Relaxed structures from a DFT study of CH2CCHCCH adsorbed on Mo(321)

They can include metastable forms and reference structures, such as a clean host or a free molecule. Learned potentials proposed many of the starting structures, and made any amorphous part.

A slab (C5H4Mo66), relaxed in rev-vdW-DF2 with the first 30 atoms held:
75
Lattice="9.9571 0 0 -1.9914 11.1768 0 0 0 25" pbc="T T F"
Mo 0 0 6
Mo 7.966 1.863 6
Mo 5.974 3.726 6
Mo 3.983 5.588 6
Mo 1.991 7.451 6
Mo 0 9.314 6
Mo 2.987 0.532 6.841
Mo 0.996 2.395 6.841
Mo 8.961 4.258 6.841
Mo 6.97 6.121 6.841
Mo 4.978 7.983 6.841
Mo 2.987 9.846 6.841
Mo 5.974 1.065 7.683
Mo 3.983 2.927 7.683
Mo 1.991 4.79 7.683
Mo 0 6.653 7.683
Mo 7.966 8.516 7.683
Mo 5.974 10.379 7.683
Mo 8.961 1.597 8.525
Mo 6.97 3.46 8.525
Mo 4.978 5.322 8.525
Mo 2.987 7.185 8.525
Mo 0.996 9.048 8.525
Mo -0.996 10.911 8.525
Mo 3.983 0.266 9.366
Mo 1.991 2.129 9.366
Mo 0 3.992 9.366
Mo 7.966 5.854 9.366
Mo 5.974 7.717 9.366
Mo 3.983 9.58 9.366
Mo 6.98 0.798 10.234
Mo 5.005 2.652 10.22
Mo 3.014 4.516 10.215
Mo 1.013 6.376 10.206
Mo -0.975 8.249 10.21
Mo 6.994 10.111 10.203
Mo 0.031 1.319 11.075
Mo 8.002 3.171 11.06
Mo 6.016 5.023 11.076
Mo 4.02 6.896 11.058
Mo 2.034 8.756 11.062
Mo 0.038 10.634 11.083
Mo 3.041 1.867 11.902
Mo 1.044 3.694 11.903
Mo -0.958 5.566 11.899
Mo 7.012 7.436 11.891
Mo 5.015 9.272 11.892
Mo 3.019 11.156 11.909
Mo 8.007 0.491 12.743
Mo 6.008 2.422 12.849
Mo 4.01 4.261 12.782
Mo 2.024 6.11 12.754
Mo 0.015 7.975 12.755
Mo 7.989 9.832 12.771
Mo 6.949 4.904 13.492
Mo 4.945 6.692 13.49
Mo 2.95 8.487 13.501
Mo 1.027 10.354 13.48
Mo 0.988 1.03 13.603
Mo 8.944 2.999 13.564
Mo 3.944 1.625 14.233
Mo 1.955 3.482 14.246
Mo -0.02 5.348 14.22
Mo 7.955 7.186 14.238
Mo 5.947 8.992 14.23
Mo 4.032 10.856 14.222
C 7.354 1.509 14.663
C 5.959 1.741 15.043
C -0.199 1.599 15.22
C 8.436 1.867 15.57
C 1.11 1.866 15.78
H 5.831 2.256 16.014
H 1.261 2.928 16.167
H 1.526 1.17 16.519
H 8.188 2.36 16.523

A slab (C5H4Mo66), relaxed in rev-vdW-DF2 with the first 30 atoms held:
75
Lattice="9.9571 0 0 -1.9914 11.1768 0 0 0 25" pbc="T T F"
Mo 0 0 6
Mo 7.966 1.863 6
Mo 5.974 3.726 6
Mo 3.983 5.588 6
Mo 1.991 7.451 6
Mo 0 9.314 6
Mo 2.987 0.532 6.841
Mo 0.996 2.395 6.841
Mo 8.961 4.258 6.841
Mo 6.97 6.121 6.841
Mo 4.978 7.983 6.841
Mo 2.987 9.846 6.841
Mo 5.974 1.065 7.683
Mo 3.983 2.927 7.683
Mo 1.991 4.79 7.683
Mo 0 6.653 7.683
Mo 7.966 8.516 7.683
Mo 5.974 10.379 7.683
Mo 8.961 1.597 8.525
Mo 6.97 3.46 8.525
Mo 4.978 5.322 8.525
Mo 2.987 7.185 8.525
Mo 0.996 9.048 8.525
Mo -0.996 10.911 8.525
Mo 3.983 0.266 9.366
Mo 1.991 2.129 9.366
Mo 0 3.992 9.366
Mo 7.966 5.854 9.366
Mo 5.974 7.717 9.366
Mo 3.983 9.58 9.366
Mo 6.972 0.804 10.171
Mo 4.976 2.662 10.177
Mo 3.006 4.522 10.227
Mo 1.018 6.379 10.224
Mo -0.981 8.235 10.22
Mo 6.995 10.089 10.186
Mo 0.062 1.318 11.072
Mo 8.004 3.173 11.061
Mo 6.02 5.034 11.087
Mo 4.026 6.895 11.081
Mo 2.034 8.752 11.073
Mo 0.046 10.626 11.071
Mo 5.001 0.003 11.894
Mo 3.026 1.855 11.921
Mo 1.041 3.691 11.911
Mo -0.961 5.543 11.938
Mo 6.996 7.421 11.938
Mo 4.99 9.288 11.884
Mo 7.981 0.49 12.574
Mo 5.948 2.429 12.75
Mo 4 4.271 12.783
Mo 1.997 6.121 12.789
Mo 0.023 7.968 12.771
Mo 8.004 9.867 12.774
Mo 4.96 6.651 13.506
Mo 3.018 8.546 13.497
Mo 1.061 10.396 13.481
Mo 0.964 0.998 13.592
Mo 8.868 2.876 13.554
Mo 6.951 4.813 13.552
Mo 1.938 3.413 14.22
Mo -0.017 5.285 14.239
Mo 3.919 1.594 14.256
Mo 7.968 7.219 14.261
Mo 6.005 9.136 14.306
Mo 4.124 11.081 14.26
C 7.881 1.211 14.656
C 6.894 2.279 14.779
C 7.575 10.529 14.963
C 8.414 0.124 15.468
H -1.107 8.863 15.616
C 7.81 9.264 15.696
H 6.637 2.705 15.764
H 8.215 0.086 16.551
H 7.437 9.193 16.733

A slab (C5H4Mo66), relaxed in rev-vdW-DF2 with the first 30 atoms held:
75
Lattice="9.9571 0 0 -1.9914 11.1768 0 0 0 25" pbc="T T F"
Mo 0 0 6
Mo 7.966 1.863 6
Mo 5.974 3.726 6
Mo 3.983 5.588 6
Mo 1.991 7.451 6
Mo 0 9.314 6
Mo 2.987 0.532 6.841
Mo 0.996 2.395 6.841
Mo 8.961 4.258 6.841
Mo 6.97 6.121 6.841
Mo 4.978 7.983 6.841
Mo 2.987 9.846 6.841
Mo 5.974 1.065 7.683
Mo 3.983 2.927 7.683
Mo 1.991 4.79 7.683
Mo 0 6.653 7.683
Mo 7.966 8.516 7.683
Mo 5.974 10.379 7.683
Mo 8.961 1.597 8.525
Mo 6.97 3.46 8.525
Mo 4.978 5.322 8.525
Mo 2.987 7.185 8.525
Mo 0.996 9.048 8.525
Mo -0.996 10.911 8.525
Mo 3.983 0.266 9.366
Mo 1.991 2.129 9.366
Mo 0 3.992 9.366
Mo 7.966 5.854 9.366
Mo 5.974 7.717 9.366
Mo 3.983 9.58 9.366
Mo 6.991 0.784 10.222
Mo 5.002 2.659 10.217
Mo 3.008 4.527 10.211
Mo 1.018 6.386 10.22
Mo -0.971 8.237 10.202
Mo 6.983 10.115 10.211
Mo 0.033 1.304 11.067
Mo 8.005 3.154 11.075
Mo 6.015 5.033 11.06
Mo 4.018 6.897 11.09
Mo 2.031 8.769 11.063
Mo 0.047 10.624 11.06
Mo 4.993 0.005 11.894
Mo 3.014 1.854 11.891
Mo 1.018 3.686 11.901
Mo -0.952 5.561 11.898
Mo 7.017 7.422 11.91
Mo 5.012 9.29 11.908
Mo 8.088 9.804 12.693
Mo 5.982 2.405 12.756
Mo 3.989 4.276 12.76
Mo 2.022 6.121 12.754
Mo 0.07 7.967 12.768
Mo 7.979 0.484 12.851
Mo 0.94 1.041 13.519
Mo 8.946 2.955 13.52
Mo 6.949 4.801 13.481
Mo 4.961 6.605 13.544
Mo 0.991 10.412 13.461
Mo 3.051 8.548 13.594
Mo 1.956 3.459 14.203
Mo -0.008 5.29 14.219
Mo 7.971 7.167 14.231
Mo 3.922 1.657 14.275
Mo 6.076 8.99 14.257
Mo 3.713 11.109 14.368
C 5.905 11.127 14.927
C 8.895 1.055 14.993
C 4.369 7.841 15.302
H -0.081 0.704 15.439
C 4.283 9.285 15.364
H 8.545 1.928 15.6
C 5.247 10.298 15.917
H 4.374 7.232 16.22
H 5.464 10.371 16.989

A slab (C5H4Mo66), relaxed in rev-vdW-DF2 with the first 30 atoms held:
75
Lattice="9.9571 0 0 -1.9914 11.1768 0 0 0 25" pbc="T T F"
Mo 0 0 6
Mo 7.966 1.863 6
Mo 5.974 3.726 6
Mo 3.983 5.588 6
Mo 1.991 7.451 6
Mo 0 9.314 6
Mo 2.987 0.532 6.841
Mo 0.996 2.395 6.841
Mo 8.961 4.258 6.841
Mo 6.97 6.121 6.841
Mo 4.978 7.983 6.841
Mo 2.987 9.846 6.841
Mo 5.974 1.065 7.683
Mo 3.983 2.927 7.683
Mo 1.991 4.79 7.683
Mo 0 6.653 7.683
Mo 7.966 8.516 7.683
Mo 5.974 10.379 7.683
Mo 8.961 1.597 8.525
Mo 6.97 3.46 8.525
Mo 4.978 5.322 8.525
Mo 2.987 7.185 8.525
Mo 0.996 9.048 8.525
Mo -0.996 10.911 8.525
Mo 3.983 0.266 9.366
Mo 1.991 2.129 9.366
Mo 0 3.992 9.366
Mo 7.966 5.854 9.366
Mo 5.974 7.717 9.366
Mo 3.983 9.58 9.366
Mo 6.98 0.785 10.205
Mo 4.995 2.664 10.226
Mo 3.004 4.518 10.205
Mo 1.021 6.382 10.224
Mo -0.97 8.252 10.205
Mo 6.984 10.103 10.217
Mo 0.026 1.298 11.052
Mo 8.005 3.166 11.072
Mo 6.013 5.03 11.071
Mo 4.028 6.89 11.076
Mo 2.046 8.763 11.069
Mo 0.036 10.621 11.066
Mo 2.985 1.857 11.848
Mo 4.984 0 11.907
Mo 1.026 3.71 11.912
Mo -0.942 5.581 11.881
Mo 7.012 7.415 11.908
Mo 5.014 9.302 11.915
Mo 5.989 2.357 12.747
Mo 7.968 0.503 12.791
Mo 3.939 4.249 12.794
Mo 2.014 6.118 12.767
Mo 0.033 7.976 12.767
Mo 7.987 9.816 12.765
Mo 0.998 1.066 13.471
Mo 8.962 2.919 13.458
Mo 6.936 4.755 13.542
Mo 4.977 6.677 13.528
Mo 2.985 8.551 13.482
Mo 0.967 10.388 13.49
Mo -0.069 5.315 14.204
Mo 7.969 7.171 14.225
Mo 3.921 1.579 14.287
Mo 1.889 3.423 14.255
Mo 6.009 9.006 14.254
Mo 4.038 10.863 14.326
C 5.431 3.421 14.674
C 5.037 4.828 14.703
H 4.723 5.217 15.691
C 5.392 1.194 15.825
C 5.342 2.603 15.867
C 5.92 0.159 16.597
H 5.096 3.099 16.819
H 3.345 10.427 16.79
H 6.755 0.34 17.282

A slab (C5H4Mo66), relaxed in rev-vdW-DF2 with the first 30 atoms held:
75
Lattice="9.9571 0 0 -1.9914 11.1768 0 0 0 25" pbc="T T F"
Mo 0 0 6
Mo 7.966 1.863 6
Mo 5.974 3.726 6
Mo 3.983 5.588 6
Mo 1.991 7.451 6
Mo 0 9.314 6
Mo 2.987 0.532 6.841
Mo 0.996 2.395 6.841
Mo 8.961 4.258 6.841
Mo 6.97 6.121 6.841
Mo 4.978 7.983 6.841
Mo 2.987 9.846 6.841
Mo 5.974 1.065 7.683
Mo 3.983 2.927 7.683
Mo 1.991 4.79 7.683
Mo 0 6.653 7.683
Mo 7.966 8.516 7.683
Mo 5.974 10.379 7.683
Mo 8.961 1.597 8.525
Mo 6.97 3.46 8.525
Mo 4.978 5.322 8.525
Mo 2.987 7.185 8.525
Mo 0.996 9.048 8.525
Mo -0.996 10.911 8.525
Mo 3.983 0.266 9.366
Mo 1.991 2.129 9.366
Mo 0 3.992 9.366
Mo 7.966 5.854 9.366
Mo 5.974 7.717 9.366
Mo 3.983 9.58 9.366
Mo 6.994 0.788 10.198
Mo 4.995 2.665 10.214
Mo 2.996 4.519 10.215
Mo 1.013 6.387 10.226
Mo -0.976 8.229 10.236
Mo 6.982 10.1 10.211
Mo 5.989 5.05 11.009
Mo 0.051 1.303 11.058
Mo 8.001 3.179 11.06
Mo 4.022 6.909 11.085
Mo 2.034 8.764 11.079
Mo 0.039 10.598 11.059
Mo 4.996 -0.001 11.867
Mo 3.01 1.838 11.907
Mo 1.042 3.719 11.9
Mo -0.961 5.546 11.923
Mo 6.985 7.42 11.932
Mo 5.008 9.31 11.929
Mo 7.968 0.549 12.739
Mo 5.938 2.391 12.704
Mo 4.001 4.267 12.752
Mo 2.031 6.13 12.797
Mo 0.007 7.918 12.818
Mo 8.001 9.812 12.778
Mo 1.05 1.029 13.465
Mo 9.006 2.813 13.549
Mo 6.89 4.797 13.488
Mo 4.95 6.702 13.491
Mo 2.975 8.567 13.505
Mo 1.022 10.38 13.489
Mo 3.985 1.584 14.218
Mo 1.967 3.475 14.221
Mo -0.052 5.22 14.278
Mo 7.914 7.143 14.305
Mo 6.008 9.104 14.277
Mo 4.053 11.027 14.314
C 7.834 1.26 14.969
C 7.897 3.807 15.124
C 7.937 5.199 15.49
H 6.863 10.576 15.549
C 8.021 2.501 15.686
C 5.875 11.131 15.665
H 7.542 5.479 16.482
H 8.479 2.406 16.684
H 5.613 11.152 16.739
